Relaxed structures from a DFT study of the aqueous cleavage of the Ge-O bond of GeCl(OH)2-OGeH3 (a cluster model of GeO2) by HF2⁻; 3 further explicit waters

They can include metastable forms and fragments. Learned potentials proposed many of the starting structures.

The reactants' complex (1 Cl, 2 F, 2 Ge, 12 H and 6 O atoms, charge -1, singlet), relaxed in B3LYP-D4 in a continuum of water:
23
pbc="F F F"
O -1.042 2.254 -0.878
Ge -1.358 1.322 0.582
O -2.183 -0.22 0.333
Cl -2.764 2.532 1.708
O 0.138 1.129 1.502
Ge 0.423 0.243 3.091
F -0.616 -2.162 -0.429
F 1.616 -2.239 0.178
O 0.73 1.016 -2.421
O 2.26 0.414 -0.2
O -0.591 -1.356 -2.968
H -0.384 1.795 -1.488
H -1.558 -0.952 0.068
H 1.949 0.26 3.216
H -0.287 1.064 4.177
H -0.16 -1.167 2.939
H -1.507 -1.173 -3.225
H 0.601 -2.21 -0.084
H 1.361 0.763 -1.704
H 2.161 -0.555 -0.093
H 1.581 0.773 0.412
H -0.65 -1.704 -2.045
H 0.278 0.174 -2.67

The products' complex (1 Cl, 2 F, 2 Ge, 12 H and 6 O atoms, charge -1, singlet), relaxed in B3LYP-D4 in a continuum of water:
23
pbc="F F F"
O -1.925 0.199 0.943
Ge -0.621 1.044 1.851
O 1.074 1.211 1.271
Cl -1.109 1.848 3.843
O 0.61 -0.476 -2.271
Ge 0.134 1.277 -2.436
F -1.072 2.654 1.047
F -0.152 -0.581 2.601
O -1.322 -1.87 -0.862
O 2.26 -0.878 -0.122
O 0.518 -2.763 1.028
H -2.411 0.847 0.406
H -0.15 -2.599 0.32
H 1.157 2.123 -1.663
H 0.161 1.565 -3.946
H -1.285 1.421 -1.863
H 1.913 -0.12 0.4
H -0.678 -1.411 -1.453
H 1.27 -0.605 -1.541
H -1.592 -1.166 -0.231
H 1.152 2.01 0.724
H 0.292 -2.085 1.696
H 1.777 -1.647 0.258

An intermediate (1 Cl, 2 F, 2 Ge, 12 H and 6 O atoms, charge -1, singlet), relaxed in B3LYP-D4 in a continuum of water:
23
pbc="F F F"
O 1.298 -0.143 -1.676
Ge 1.341 -0.973 -0.075
O 2.818 -1.774 0.558
Cl 0.727 -3.039 -1.19
O -0.143 -0.963 0.913
Ge -1.037 -2.371 1.67
F -2.648 1.423 -1.172
F 1.931 0.606 0.676
O -1.558 1.326 0.953
O -0.131 2.199 -2.194
O 0.554 2.962 0.411
H 1.055 -0.782 -2.366
H 2.832 -2.704 0.281
H -2.056 -2.891 0.648
H -0.002 -3.425 2.078
H -1.716 -1.71 2.879
H -0.849 2.018 0.876
H -2.194 1.365 -0.229
H -1.047 0.471 0.97
H 0.372 1.366 -2.044
H -1.056 1.956 -1.991
H 1.163 2.21 0.571
H 0.346 2.873 -0.548

An intermediate (1 Cl, 2 F, 2 Ge, 12 H and 6 O atoms, charge -1, singlet), relaxed in B3LYP-D4 in a continuum of water:
23
pbc="F F F"
O 1.895 0.638 -0.333
Ge 1.44 -0.411 1.029
O 0.57 -1.963 0.781
Cl 1.96 0.286 3.065
O -0.323 0.503 1.238
Ge -0.73 2.242 1.715
F -1.989 -1.15 0.66
F 3.038 -1.304 0.925
O 0.649 -2.583 -1.953
O -0.176 1.575 -1.864
O -1.541 -0.789 -1.939
H -1.13 -0.129 1.011
H -0.411 -1.841 0.78
H -1.917 2.609 0.818
H 0.545 3.028 1.407
H -1.083 2.208 3.206
H 1.11 1.045 -0.781
H 0.73 -2.441 -0.982
H 1.442 -2.171 -2.327
H -0.729 0.751 -1.901
H -0.757 2.251 -1.484
H -0.798 -1.419 -2.075
H -1.796 -0.935 -0.994
